Relaxed point defects in ZnAl2GeN4 (I-42m)

Each is one defect in a periodic cell, named by the atoms that it adds and removes. Nearby atoms may have rearranged, and its site needn't be the most stable one. Unless it was free, the lattice is the bulk crystal's, which may come from another functional.

One interstitial P atom (Al20Ge10N40PZn10, charge +5), relaxed in r2SCAN:
81
Lattice="-4.4615 0 8.7258 -8.923 4.4615 0 -6.6923 -6.6923 -4.3629" pbc="T T T"
N -9.952 -3.478 -3.178
N -12.342 -1.101 -3.161
N -7.737 -5.439 -3.089
Al -11.168 -4.537 -2.164
Al -13.389 -2.299 -2.181
Al -8.908 -2.323 -2.161
P -6.701 -4.526 -2.141
Al -11.138 -0.091 -2.116
N -7.61 -3.465 -1.21
N -14.674 -1.098 -1.23
N -10.105 -5.707 -1.126
N -12.223 -3.34 -1.148
N -10.053 -1.288 -1.128
N -12.174 1.086 -1.082
N -7.733 1.109 -1.089
N -5.593 -1.311 -1.041
Zn -8.954 -4.566 0.038
Ge -15.628 -2.256 0.042
Ge -11.138 -2.344 -0.022
Zn -8.904 -0.091 0.027
Zn -13.376 -0.045 0.041
Ge -11.119 2.165 0.041
Ge -6.683 2.169 0.049
Zn -8.876 4.364 0.03
Ge -6.637 -2.349 0.084
Zn -4.402 -0.048 0.065
N -14.555 -3.321 1.133
N -12.222 -1.303 1.097
N -10.094 -3.352 1.156
N -5.625 -3.388 1.217
N -7.74 -1.306 1.161
N -16.682 -1.238 1.171
N -3.221 -1.237 1.191
N -10.077 1.089 1.173
N -5.631 1.1 1.158
N -7.739 3.206 1.194
Al -11.175 -0.114 2.012
Al -11.14 -4.54 2.185
Al -17.851 -2.289 2.239
Al -13.385 -2.297 2.178
Al -8.914 -2.337 2.2
Al -4.45 -2.265 2.198
Al -15.647 -0.079 2.226
Al -6.661 -0.097 2.176
Al -2.213 -0.034 2.22
Al -8.899 2.133 2.208
N -16.803 -3.484 3.249
N -14.484 -1.177 3.233
N -5.502 -1.126 3.249
N -12.386 0.908 3.187
N -7.848 0.935 3.232
N -9.908 3.391 3.209
N -9.987 -5.571 3.263
N -7.9 -3.482 3.295
N -12.258 -3.411 3.298
N -10.031 -1.203 3.365
Ge -8.907 -4.589 4.388
Ge -13.368 -4.474 4.401
Al -11.16 -2.394 4.405
Zn -15.651 -2.33 4.417
Zn -6.644 -2.328 4.389
Ge -13.551 -0.11 4.37
Ge -8.699 -0.122 4.448
Ge -4.494 -0.038 4.385
Zn -11.114 0.233 4.409
Zn -6.68 2.17 4.37
Zn -11.157 2.541 4.383
N -12.224 -1.175 5.476
N -5.525 1.001 5.54
N -10.134 -3.545 5.6
N -7.801 -1.2 5.605
N -9.851 0.906 5.638
N -14.421 0.95 5.569
N -12.375 3.385 5.568
Al -6.633 -0.072 6.617
Al -13.37 2.151 6.596
Al -8.878 2.208 6.608
Al -8.876 -2.324 6.658
Al -11.087 -0.087 6.805
N -5.608 -1.251 7.647
N -7.669 1.143 7.638

One interstitial P atom (Al20Ge10N40PZn10, charge -2, atomic moments summing to 0.7 μB), loosely relaxed in r2SCAN:
81
Lattice="-4.4615 0 8.7258 -8.923 4.4615 0 -6.6923 -6.6923 -4.3629" pbc="T T T"
N -7.862 -5.478 -3.177
N -9.978 -3.468 -3.243
Al -11.162 -4.479 -2.177
Al -6.653 -4.464 -2.18
Al -8.894 -2.318 -2.212
Al -13.345 -2.226 -2.177
Al -11.136 -0.084 -2.217
N -12.611 0.921 -1.521
N -10.069 -1.359 -1.192
N -5.683 -1.172 -1.161
N -10.1 -5.577 -1.07
N -12.204 -3.302 -1.149
N -7.7 -3.307 -1.138
N -14.592 -1.245 -1.144
N -7.773 1.184 -1.146
P -11.508 0.975 -0.241
Zn -13.356 -4.44 0.036
Zn -8.892 -4.441 0.047
Ge -11.137 -2.295 0.009
Ge -6.696 -2.226 0.01
Zn -9.016 0.017 -0.018
Zn -4.486 -0.012 -0.007
Ge -6.716 2.214 0.011
Ge -15.619 -2.238 0.055
Zn -13.51 -0.13 0.114
Ge -10.71 2.795 0.408
N -7.74 -1.186 1.15
N -14.597 -3.318 1.18
N -10.077 -3.3 1.181
N -5.667 -3.275 1.169
N -12.232 -1.38 1.199
N -16.649 -1.177 1.191
N -5.663 1.176 1.151
N -7.682 3.302 1.167
N -3.366 -0.956 1.309
N -9.838 1.112 1.45
Al -11.196 0.015 2.071
Al -11.141 -4.479 2.19
Al -17.852 -2.253 2.177
Al -13.412 -2.319 2.222
Al -8.922 -2.219 2.193
Al -4.432 -2.219 2.158
Al -15.616 0.009 2.219
Al -6.701 -0.003 2.198
Al -2.207 0.077 2.287
Al -8.829 2.298 2.293
N -9.928 -5.501 3.198
N -16.822 -3.459 3.198
N -12.361 -3.486 3.225
N -7.864 -3.398 3.236
N -14.434 -1.077 3.216
N -10.002 -1.063 3.202
N -5.516 -1.051 3.235
N -12.354 1.029 3.204
N -7.8 1.062 3.301
N -9.974 3.433 3.31
Zn -15.618 -2.297 4.326
Zn -11.202 -2.233 4.287
Ge -13.389 -0.01 4.349
Ge -8.951 0.006 4.322
Zn -11.176 2.203 4.345
Zn -11.073 -6.619 4.396
Ge -13.391 -4.523 4.366
Ge -8.906 -4.464 4.363
Zn -6.697 -2.218 4.389
Ge -4.463 0.004 4.369
N -10.067 -3.425 5.392
N -16.774 -1.128 5.431
N -12.352 -1.076 5.494
N -7.915 -1.033 5.495
N -14.437 1.027 5.496
N -10.005 1.021 5.499
N -5.497 1.077 5.494
N -12.33 3.4 5.49
Al -9.049 -2.215 6.432
Al -11.201 0 6.539
Al -6.705 0.025 6.497
Al -8.958 2.185 6.539
Al -13.426 2.24 6.55
N -5.53 -0.98 7.467
N -7.764 1.16 7.566

One interstitial P atom (Al20Ge10N40PZn10, atomic moments summing to 0.6 μB), loosely relaxed in r2SCAN:
81
Lattice="-4.4615 0 8.7258 -8.923 4.4615 0 -6.6923 -6.6923 -4.3629" pbc="T T T"
Zn -15.588 -2.209 -4.322
N -10.003 -3.442 -3.255
N -7.922 -5.498 -3.239
Al -6.892 -4.185 -2.405
Al -13.056 -2.42 -2.398
Al -11.093 -4.584 -2.208
Al -9.047 -2.178 -2.203
Al -11.374 -0.059 -2.132
N -12.105 -3.477 -1.165
N -7.86 -3.192 -1.164
N -10.198 -1.17 -1.15
N -5.692 -1.188 -1.17
N -7.791 1.14 -1.167
N -10.071 -5.702 -1.12
N -12.988 -1.067 -1.136
P -14.592 -1.009 -1.097
N -12.189 1.349 -1.113
Zn -8.958 -4.454 0.012
Ge -11.254 -2.226 -0.026
Ge -6.746 -2.207 -0.018
Zn -4.479 -0.057 -0.009
Zn -8.994 -0.017 -0.015
Ge -6.716 2.15 -0.033
Ge -11.112 2.307 0.023
Ge -15.722 -2.373 0.181
Zn -13.129 0.277 0.328
N -10.147 -3.266 1.133
N -7.777 -1.164 1.133
N -5.65 1.129 1.12
N -7.704 3.25 1.137
N -14.559 -3.365 1.229
N -5.694 -3.217 1.177
N -16.753 -1.21 1.219
N -3.277 -1.164 1.179
N -10.102 1.212 1.165
N -12.138 -1.192 1.294
Al -8.965 -2.215 2.15
Al -11.174 -4.455 2.163
Al -17.926 -2.267 2.222
Al -13.38 -2.236 2.204
Al -4.482 -2.181 2.219
Al -15.656 0.004 2.174
Al -11.124 0.035 2.245
Al -6.717 -0.011 2.18
Al -2.208 -0.012 2.211
Al -8.9 2.234 2.199
N -10.024 -5.504 3.209
N -16.842 -3.487 3.183
N -12.355 -3.436 3.227
N -7.903 -3.381 3.168
N -14.436 -1.033 3.159
N -9.952 -1.026 3.228
N -5.539 -1.03 3.237
N -7.878 1.046 3.222
N -12.383 1.059 3.229
N -9.992 3.364 3.251
Zn -15.571 -2.295 4.2
Ge -13.436 -4.492 4.316
Ge -8.931 -4.456 4.288
Zn -11.182 -2.177 4.298
Zn -6.725 -2.246 4.359
Ge -13.463 0.015 4.365
Ge -8.91 -0.003 4.37
Ge -4.476 -0.009 4.382
Zn -11.204 2.2 4.387
Zn -6.689 2.205 4.356
N -16.719 -1.098 5.233
N -9.949 -3.347 5.433
N -12.398 -1.058 5.477
N -7.865 -1.034 5.51
N -14.528 1.015 5.537
N -10.002 1.011 5.499
N -5.518 1.041 5.516
N -12.38 3.377 5.521
Al -8.932 -2.188 6.538
Al -11.208 -0.026 6.515
Al -6.677 -0.015 6.546
Al -13.445 2.194 6.542
Al -8.955 2.145 6.561
N -5.6 -1.142 7.602
N -7.768 1.121 7.574

One interstitial P atom (Al20Ge10N40PZn10, charge +2, atomic moments summing to 0.7 μB), loosely relaxed in r2SCAN:
81
Lattice="-4.4615 0 8.7258 -8.923 4.4615 0 -6.6923 -6.6923 -4.3629" pbc="T T T"
Zn -15.618 -2.228 -4.341
N -7.954 -5.533 -3.25
N -9.973 -3.415 -3.155
N -12.358 -1.013 -3.112
Al -6.848 -4.474 -2.251
Al -13.405 -2.383 -2.252
Al -11.005 0.035 -2.214
Al -11.146 -4.474 -2.131
Al -8.915 -2.237 -2.136
N -14.759 -1.37 -1.422
Zn -13.391 -0.001 -1.367
N -12.056 1.324 -1.294
N -10.097 -5.64 -1.101
N -12.216 -3.264 -1.105
N -7.729 -3.297 -1.088
N -10.093 -1.167 -1.104
N -5.613 -1.182 -1.107
N -7.732 1.153 -1.137
Ge -15.625 -2.225 0.049
Ge -11.16 -2.206 0.007
Ge -6.654 -2.237 0.009
Zn -8.88 -0.007 0.044
Zn -4.437 0.005 0.048
Ge -6.679 2.179 -0.003
Ge -11.115 2.256 0.029
Zn -8.956 -4.45 0.058
P -13.732 -0.341 0.781
N -7.757 3.207 1.095
N -14.58 -3.308 1.173
N -10.147 -3.219 1.191
N -16.7 -1.172 1.187
N -7.678 -1.227 1.185
N -3.262 -1.195 1.173
N -10.089 1.174 1.158
N -5.624 1.182 1.177
N -5.55 -3.299 1.29
N -12.226 -1.097 1.278
Al -11.168 -4.44 2.224
Al -17.861 -2.229 2.229
Al -8.908 -2.223 2.217
Al -6.663 0.004 2.215
Al -2.233 -0.008 2.222
Al -8.925 2.239 2.2
Al -13.47 -2.286 2.294
Al -4.382 -2.174 2.294
Al -15.667 -0.071 2.305
Al -11.079 0.057 2.271
N -7.864 1.063 3.214
N -9.974 -5.484 3.261
N -16.797 -3.409 3.256
N -12.35 -3.41 3.274
N -7.876 -3.407 3.273
N -9.944 -1.047 3.259
N -5.483 -1.027 3.26
N -12.301 1.047 3.27
N -9.982 3.401 3.258
N -14.451 -1.063 3.357
Ge -13.442 -4.468 4.375
Ge -8.933 -4.45 4.392
Zn -11.155 -2.214 4.384
Zn -6.659 -2.211 4.386
Ge -13.331 -0.001 4.413
Ge -8.9 0.045 4.373
Ge -4.448 0.02 4.418
Zn -11.14 2.249 4.427
Zn -6.698 2.218 4.399
Zn -15.639 -2.271 4.452
N -7.826 -0.98 5.482
N -9.975 1.034 5.535
N -14.36 1.083 5.498
N -5.495 1.076 5.544
N -9.948 -3.417 5.611
N -12.316 -1.073 5.558
N -12.326 3.428 5.552
Al -8.876 -2.08 6.505
Al -11.144 -0.01 6.569
Al -6.668 0.028 6.572
Al -8.947 2.218 6.564
Al -13.359 2.25 6.579
N -5.625 -1.163 7.602
N -7.765 1.183 7.589

One interstitial P atom (Al20Ge10N40PZn10, charge +4, atomic moments summing to 0.7 μB), loosely relaxed in r2SCAN:
81
Lattice="-4.4615 0 8.7258 -8.923 4.4615 0 -6.6923 -6.6923 -4.3629" pbc="T T T"
N -7.882 -5.529 -3.206
N -9.973 -3.407 -3.221
Al -11.163 -4.478 -2.17
Al -6.743 -4.464 -2.2
Al -13.392 -2.278 -2.201
Al -8.929 -2.242 -2.174
Al -11.11 -0.001 -2.21
N -14.615 -1.232 -1.189
N -12.135 1.234 -1.203
N -7.743 1.168 -1.168
N -10.11 -5.64 -1.14
N -12.205 -3.269 -1.128
N -7.745 -3.282 -1.125
N -10.103 -1.173 -1.135
N -5.641 -1.194 -1.132
Zn -13.378 0.008 -0.524
Zn -8.956 -4.458 -0.009
Ge -11.114 -2.264 -0.022
Ge -15.625 -2.243 0.02
Ge -6.727 -2.197 -0.021
Zn -8.891 -0.001 -0.012
Zn -4.469 0.026 -0.009
Ge -6.712 2.202 -0.007
Ge -11.122 2.256 0.01
Zn -8.923 4.452 0.008
N -14.586 -3.321 1.137
N -16.709 -1.203 1.134
N -3.263 -1.151 1.13
N -10.059 1.198 1.129
N -5.648 1.187 1.143
N -7.733 3.27 1.129
N -10.11 -3.263 1.172
N -7.729 -1.194 1.167
N -5.721 -3.212 1.36
N -12.123 -1.258 1.362
P -13.38 -0.002 1.751
Al -11.13 -4.48 2.213
Al -13.36 -2.489 2.208
Al -17.878 -2.246 2.2
Al -8.917 -2.23 2.209
Al -4.485 -1.977 2.205
Al -15.865 0.006 2.213
Al -10.899 -0.01 2.206
Al -6.71 0.036 2.188
Al -2.224 0.016 2.196
Al -8.897 2.253 2.182
N -14.284 -0.911 2.907
N -12.476 0.906 2.905
N -9.961 -5.521 3.241
N -16.81 -3.43 3.201
N -7.882 1.067 3.22
N -9.971 3.413 3.218
N -12.304 -3.476 3.293
N -7.93 -3.399 3.296
N -9.91 -1.066 3.289
N -5.543 -0.973 3.273
Ge -13.396 -4.511 4.392
Ge -8.966 -4.471 4.41
Zn -11.124 -2.259 4.375
Zn -6.707 -2.198 4.366
Ge -13.366 -0.007 4.418
Ge -8.869 0.016 4.391
Ge -4.468 0.052 4.396
Zn -6.682 2.205 4.357
Zn -15.763 -2.387 4.487
Zn -11.022 2.361 4.495
N -16.781 -1.051 5.517
N -12.332 -1.065 5.482
N -7.846 -1.023 5.528
N -14.417 1.05 5.457
N -9.99 1.03 5.496
N -5.502 1.075 5.541
N -12.35 3.398 5.49
N -9.973 -3.422 5.567
Al -8.912 -2.184 6.516
Al -11.15 -0.006 6.55
Al -6.672 0.01 6.565
Al -13.383 2.234 6.551
Al -8.932 2.197 6.559
N -5.63 -1.186 7.582
N -7.745 1.18 7.584

One interstitial Cl atom (Al20ClGe10N40Zn10, charge -1), loosely relaxed in r2SCAN:
81
Lattice="-4.4615 0 8.7258 -8.923 4.4615 0 -6.6923 -6.6923 -4.3629" pbc="T T T"
N -7.935 -5.55 -3.233
N -9.972 -3.446 -3.18
Al -11.145 -4.501 -2.158
Al -6.797 -4.476 -2.243
Al -13.375 -2.359 -2.238
Al -8.91 -2.24 -2.192
Al -11.057 0.004 -2.231
N -14.716 -1.359 -1.415
N -12.101 1.292 -1.28
N -10.09 -1.198 -1.173
N -10.084 -5.658 -1.128
N -12.171 -3.298 -1.13
N -7.726 -3.269 -1.147
N -5.664 -1.148 -1.149
Zn -13.399 -0.014 -1.028
Zn -13.356 -4.46 0.03
Zn -8.834 -4.529 -0.01
Ge -11.031 -2.31 0.03
Ge -15.596 -2.25 0.024
Ge -6.778 -2.119 0.033
Zn -4.468 -0.01 0.011
Zn -8.999 0.067 -0.034
Ge -6.684 2.173 -0.01
Ge -11.161 2.256 0.028
Zn -8.913 4.449 0.032
Cl -13.85 -0.46 0.969
N -9.956 -3.416 1.133
N -7.899 -1.05 1.125
N -7.741 3.199 1.111
N -14.54 -3.31 1.171
N -16.647 -1.215 1.186
N -3.294 -1.176 1.16
N -10.132 1.21 1.161
N -5.641 1.152 1.163
N -5.963 -2.8 1.455
N -11.724 -1.501 1.452
Al -11.105 -4.438 2.226
Al -17.826 -2.227 2.225
Al -13.308 -2.237 2.207
Al -8.947 -2.209 2.201
Al -4.494 -2.149 2.249
Al -11.084 -0.017 2.237
Al -6.711 -0.027 2.2
Al -2.234 -0.026 2.21
Al -15.622 0.072 2.213
Al -8.926 2.224 2.197
N -12.339 1.052 3.214
N -7.856 1.081 3.238
N -9.981 3.388 3.244
N -9.956 -5.522 3.279
N -12.321 -3.454 3.295
N -16.791 -3.426 3.256
N -7.913 -3.397 3.3
N -9.904 -1.018 3.335
N -5.499 -0.955 3.326
N -14.469 -1.088 3.369
Ge -13.415 -4.483 4.375
Ge -8.927 -4.458 4.411
Zn -15.622 -2.263 4.425
Zn -11.143 -2.213 4.369
Zn -6.688 -2.2 4.372
Ge -13.368 -0.001 4.374
Ge -8.879 0.059 4.41
Ge -4.439 0.056 4.435
Zn -11.174 2.236 4.381
N -12.32 -1.048 5.522
N -7.832 -0.982 5.538
N -14.388 1.084 5.501
N -9.973 1.08 5.534
N -9.97 -3.414 5.58
N -16.808 -1.047 5.579
N -5.483 1.094 5.578
N -12.319 3.439 5.552
Al -8.927 -2.119 6.51
Al -11.159 0.019 6.531
Al -6.663 0.033 6.583
Al -8.919 2.243 6.561
Al -13.378 2.26 6.556
N -5.637 -1.17 7.608
N -12.209 1.184 7.556
N -7.761 1.181 7.591

One interstitial Cl atom (Al20ClGe10N40Zn10, charge +1), loosely relaxed in r2SCAN:
81
Lattice="-4.4615 0 8.7258 -8.923 4.4615 0 -6.6923 -6.6923 -4.3629" pbc="T T T"
N -7.896 -5.534 -3.218
N -9.959 -3.443 -3.191
Al -13.392 -2.392 -2.259
Al -11.017 0.001 -2.269
Al -11.135 -4.502 -2.175
Al -6.74 -4.489 -2.192
Al -8.904 -2.258 -2.188
N -14.639 -1.34 -1.295
N -12.07 1.248 -1.306
N -12.183 -3.319 -1.152
N -10.079 -1.204 -1.163
N -7.744 1.159 -1.161
N -10.087 -5.654 -1.12
N -7.731 -3.297 -1.116
N -5.639 -1.189 -1.123
Zn -13.116 -0.281 -0.933
Zn -13.377 -4.462 0.026
Zn -8.9 -4.49 0.028
Ge -15.614 -2.255 0.021
Ge -11.092 -2.295 -0.018
Ge -6.785 -2.139 -0.012
Zn -8.952 0.022 -0.004
Zn -4.453 -0.002 0.012
Ge -11.15 2.234 0.001
Ge -6.688 2.177 -0.018
Zn -8.929 4.445 0.008
Cl -13.643 0.252 1.05
N -10.128 1.179 1.146
N -7.766 3.197 1.097
N -14.556 -3.275 1.168
N -10.062 -3.309 1.166
N -12.095 -1.292 1.173
N -16.635 -1.182 1.182
N -3.292 -1.198 1.159
N -7.792 -1.13 1.178
N -5.638 1.163 1.153
N -5.924 -2.999 1.438
Al -11.138 -4.452 2.222
Al -13.377 -2.256 2.22
Al -17.835 -2.232 2.221
Al -8.937 -2.221 2.224
Al -11.129 0 2.205
Al -6.703 0.029 2.216
Al -2.228 -0.014 2.2
Al -8.946 2.22 2.189
Al -4.434 -2.106 2.334
Al -15.725 -0.028 2.346
N -16.792 -3.424 3.244
N -7.885 1.075 3.236
N -9.983 3.4 3.243
N -9.963 -5.513 3.259
N -12.327 -3.421 3.256
N -7.934 -3.397 3.323
N -14.446 -1.069 3.305
N -9.968 -1.035 3.257
N -5.522 -0.966 3.303
N -12.3 1.075 3.274
Ge -13.388 -4.479 4.373
Ge -8.96 -4.471 4.432
Zn -15.608 -2.277 4.411
Zn -11.144 -2.234 4.38
Zn -6.695 -2.2 4.4
Ge -13.335 -0.006 4.382
Ge -8.92 0.03 4.381
Ge -4.449 0.051 4.429
Zn -11.141 2.245 4.424
N -12.314 -1.069 5.53
N -7.874 -1.008 5.518
N -14.368 1.079 5.472
N -9.963 1.055 5.541
N -12.323 3.442 5.546
N -9.989 -3.422 5.574
N -16.801 -1.067 5.566
N -5.503 1.083 5.558
Al -8.917 -2.188 6.52
Al -11.145 -0.003 6.543
Al -6.687 0.015 6.563
Al -8.915 2.233 6.564
Al -13.37 2.25 6.556
N -5.644 -1.176 7.589
N -7.744 1.183 7.594

One interstitial Cl atom (Al20ClGe10N40Zn10, charge +3), loosely relaxed in r2SCAN:
81
Lattice="-4.4615 0 8.7258 -8.923 4.4615 0 -6.6923 -6.6923 -4.3629" pbc="T T T"
Zn -15.618 -2.224 -4.327
N -7.907 -5.502 -3.214
N -10.011 -3.423 -3.206
N -12.175 -0.989 -2.466
Al -6.897 -4.218 -2.391
Al -13.235 -2.571 -2.292
Al -11.131 -4.539 -2.156
Al -8.982 -2.202 -2.173
Al -10.959 0.252 -1.926
N -7.778 1.155 -1.158
N -10.095 -5.657 -1.096
N -12.178 -3.412 -1.077
N -7.792 -3.242 -1.131
N -10.089 -1.171 -1.079
N -5.671 -1.19 -1.147
Cl -14.556 -1.127 -1.096
N -12.191 1.312 -1.058
Zn -8.958 -4.444 0.019
Ge -11.175 -2.248 0.007
Ge -6.713 -2.204 0.007
Zn -4.495 -0.033 0.027
Ge -6.736 2.154 -0.002
Zn -8.905 0.029 0.067
Ge -11.131 2.338 0.087
Ge -15.893 -2.481 0.273
Zn -13.168 0.251 0.26
N -14.607 -3.34 1.222
N -10.132 -3.27 1.161
N -5.674 -3.246 1.171
N -16.734 -1.178 1.218
N -12.222 -1.201 1.161
N -7.745 -1.163 1.152
N -3.296 -1.143 1.213
N -10.144 1.178 1.173
N -5.66 1.171 1.162
N -7.812 3.182 1.155
Al -11.24 -4.443 2.14
Al -8.949 -2.185 2.146
Al -17.943 -2.232 2.236
Al -13.412 -2.225 2.197
Al -4.49 -2.191 2.232
Al -15.631 0.023 2.19
Al -11.167 -0.008 2.215
Al -6.708 -0.001 2.212
Al -2.249 0.021 2.227
Al -8.96 2.17 2.224
N -10.085 -5.484 3.178
N -16.861 -3.458 3.211
N -12.386 -3.412 3.229
N -7.879 -3.353 3.173
N -14.476 -1.037 3.232
N -9.988 -1.05 3.223
N -5.533 -1.031 3.248
N -12.384 1.03 3.217
N -7.906 1.025 3.245
N -10.008 3.385 3.242
Ge -9.055 -4.33 4.153
Zn -15.528 -2.391 4.188
Ge -13.436 -4.483 4.344
Zn -11.204 -2.18 4.316
Zn -6.711 -2.205 4.379
Ge -13.419 0.006 4.383
Ge -8.942 -0.025 4.382
Ge -4.487 0.005 4.387
Zn -11.235 2.166 4.393
Zn -6.742 2.165 4.399
N -17.142 -1.32 5.106
N -9.948 -3.396 5.485
N -12.38 -1.064 5.508
N -7.887 -1.052 5.524
N -10.012 1.015 5.511
N -5.552 1.03 5.522
N -14.423 1.099 5.518
N -12.345 3.42 5.512
Al -11.192 -0.028 6.543
Al -8.921 -2.2 6.562
Al -6.705 -0.019 6.56
Al -8.972 2.124 6.59
Al -13.372 2.27 6.558
N -5.63 -1.161 7.611
N -7.772 1.135 7.607

One interstitial Cl atom (Al20ClGe10N40Zn10, charge +5), loosely relaxed in r2SCAN:
81
Lattice="-4.4615 0 8.7258 -8.923 4.4615 0 -6.6923 -6.6923 -4.3629" pbc="T T T"
N -7.907 -5.51 -3.21
N -9.99 -3.435 -3.208
N -12.262 -1.176 -2.657
Al -6.923 -4.221 -2.38
Al -11.109 -4.544 -2.166
Al -8.968 -2.216 -2.177
Al -13.399 -2.737 -2.061
Al -10.939 0.228 -1.906
N -10.096 -5.664 -1.097
N -7.795 -3.243 -1.118
N -10.13 -1.195 -1.102
N -5.669 -1.185 -1.137
Cl -14.529 -1.103 -1.07
N -12.211 1.249 -1.099
N -7.775 1.162 -1.15
N -12.131 -3.4 -1.032
Zn -8.955 -4.458 0.017
Ge -6.709 -2.201 0.007
Zn -4.494 -0.029 0.029
Zn -0.047 0.009 0.025
Ge -6.723 2.15 0.002
Ge -11.149 -2.236 0.07
Zn -8.901 0.037 0.068
Ge -11.147 2.319 0.065
Ge -15.918 -2.493 0.285
Zn -13.163 0.271 0.304
N -7.743 -1.149 1.141
N -7.809 3.217 1.13
N -14.607 -3.335 1.217
N -10.113 -3.275 1.186
N -5.685 -3.244 1.179
N -16.738 -1.183 1.227
N -12.215 -1.19 1.179
N -3.305 -1.163 1.195
N -10.152 1.174 1.154
N -5.661 1.184 1.175
Al -11.247 -4.447 2.138
Al -8.944 -2.144 2.135
Al -17.943 -2.233 2.238
Al -13.4 -2.23 2.19
Al -4.5 -2.188 2.238
Al -15.638 0.024 2.186
Al -11.165 0.009 2.233
Al -6.703 0.004 2.216
Al -2.26 0.009 2.215
Al -8.987 2.168 2.209
N -10.073 -5.49 3.213
N -16.861 -3.446 3.231
N -12.379 -3.415 3.226
N -7.887 -3.334 3.178
N -14.457 -1.028 3.217
N -9.987 -1.039 3.231
N -12.387 1.04 3.225
N -7.907 1.046 3.237
N -10.004 3.392 3.237
N -5.54 -1.033 3.254
Ge -9.193 -4.176 4.086
Zn -15.418 -2.468 4.122
Ge -13.42 -4.499 4.342
Zn -11.245 -2.141 4.305
Zn -6.708 -2.194 4.395
Ge -13.41 0.011 4.387
Ge -8.945 -0.008 4.386
Ge -4.481 -0.006 4.384
Zn -6.757 2.124 4.446
Zn -11.239 2.168 4.4
N -16.757 -1.105 4.899
N -9.978 -3.379 5.505
N -12.385 -1.054 5.52
N -7.894 -1.046 5.521
N -10.016 1.026 5.516
N -5.541 1.023 5.527
N -14.449 1.069 5.524
N -12.352 3.417 5.525
Al -8.929 -2.179 6.567
Al -11.186 -0.024 6.551
Al -6.715 -0.025 6.562
Al -8.966 2.118 6.589
Al -13.382 2.261 6.557
N -5.645 -1.174 7.603
N -7.769 1.138 7.607

One interstitial Cl atom (Al20ClGe10N40Zn10, atomic moments summing to 0.8 μB), loosely relaxed in r2SCAN:
81
Lattice="-4.4615 0 8.7258 -8.923 4.4615 0 -6.6923 -6.6923 -4.3629" pbc="T T T"
N -7.942 -5.566 -3.223
N -9.976 -3.437 -3.183
N -12.348 -1.058 -3.139
Al -11.142 -4.499 -2.163
Al -6.817 -4.492 -2.224
Al -13.386 -2.377 -2.227
Al -8.917 -2.242 -2.185
Al -11.038 0.008 -2.239
N -14.71 -1.356 -1.359
N -12.071 1.315 -1.347
N -10.096 -1.199 -1.152
Zn -13.385 -0.02 -1.179
N -7.747 1.18 -1.164
N -10.088 -5.659 -1.125
N -12.176 -3.308 -1.128
N -7.744 -3.279 -1.136
N -5.662 -1.169 -1.134
Zn -13.367 -4.458 0.034
Zn -8.86 -4.52 0.007
Ge -15.608 -2.255 0.017
Ge -11.051 -2.323 0.018
Ge -6.787 -2.142 0.018
Zn -4.469 -0.009 0.013
Zn -8.975 0.051 -0.018
Ge -11.168 2.24 0.006
Ge -6.686 2.183 -0.012
Zn -8.922 4.445 0.024
Cl -13.47 -0.045 0.923
N -7.848 -1.072 1.146
N -7.753 3.201 1.111
N -9.981 -3.378 1.158
N -14.54 -3.27 1.171
N -16.616 -1.195 1.182
N -3.314 -1.208 1.156
N -10.147 1.184 1.153
N -5.639 1.166 1.158
N -11.836 -1.532 1.445
N -6.017 -2.904 1.475
Al -11.12 -4.446 2.23
Al -17.825 -2.221 2.22
Al -8.912 -2.223 2.221
Al -11.106 -0.022 2.242
Al -6.709 0.011 2.207
Al -2.252 -0.045 2.207
Al -8.947 2.22 2.186
Al -13.35 -2.266 2.25
Al -4.495 -2.179 2.263
Al -15.648 0.02 2.266
N -7.871 1.092 3.234
N -9.989 3.385 3.249
N -9.959 -5.522 3.274
N -12.328 -3.464 3.307
N -16.79 -3.416 3.251
N -7.914 -3.414 3.327
N -14.445 -1.072 3.307
N -9.918 -1.034 3.309
N -5.511 -0.969 3.299
N -12.313 1.065 3.26
Ge -13.419 -4.495 4.386
Ge -8.943 -4.471 4.422
Zn -15.613 -2.254 4.412
Zn -11.145 -2.227 4.378
Zn -6.688 -2.202 4.387
Ge -13.349 -0.001 4.377
Ge -4.45 0.046 4.423
Ge -8.896 0.059 4.392
Zn -11.166 2.242 4.413
N -12.322 -1.06 5.528
N -7.843 -0.972 5.514
N -14.373 1.076 5.488
N -9.968 1.072 5.542
N -9.981 -3.429 5.598
N -5.491 1.09 5.566
N -12.323 3.45 5.552
Al -8.92 -2.111 6.497
Al -11.157 0.012 6.542
Al -6.67 0.029 6.577
Al -8.918 2.246 6.562
Al -13.375 2.26 6.557
N -5.638 -1.169 7.605
N -7.763 1.181 7.59
